Relaxed crystal structures

HgAs2O6 (P-31m), relaxed in HSE06:
{"group": "P-31m", "cell": {"a": 4.849, "c": 5.06}, "sites": [["Hg", "1a", 0, 0, 0], ["As", "2d", "1/3", "2/3", 0.5], ["O", "6k", 0.3783, 0, 0.2994]]}

SnGe2O6 (P-31m), relaxed in HSE06:
{"group": "P-31m", "cell": {"a": 4.863, "c": 4.421}, "sites": [["Sn", "1a", 0, 0, 0], ["Ge", "2d", "1/3", "2/3", 0.5], ["O", "6k", 0.3521, 0, 0.2692]]}

GeO2 (P-31m), relaxed in HSE06:
{"group": "P-31m", "cell": {"a": 4.758, "c": 4.17}, "sites": [["Ge", "1a", 0, 0, 0], ["Ge", "2d", "1/3", "2/3", 0.5], ["O", "6k", 0.3368, 0, 0.2561]]}

SnGe2O6 (C2/m), relaxed in HSE06:
{"group": "C2/m", "cell": {"a": 13.946, "b": 2.974, "c": 4.702, "beta": 91.87}, "sites": [["Sn", "2a", 0, 0, 0], ["Ge", "4i", 0.6617, 0, 0.5249], ["O", "4i", 0.1016, 0, 0.3317], ["O", "4i", 0.7718, 0, 0.2986], ["O", "4i", 0.5703, 0, 0.8065]]}

SnGe2O6 (P312), relaxed in HSE06:
{"group": "P312", "cell": {"a": 4.944, "c": 4.214}, "sites": [["Ge", "1a", 0, 0, 0], ["Ge", "1d", "1/3", "2/3", 0.5], ["Sn", "1f", "2/3", "1/3", 0.5], ["O", "6l", 0.3178, 0.9804, 0.25]]}
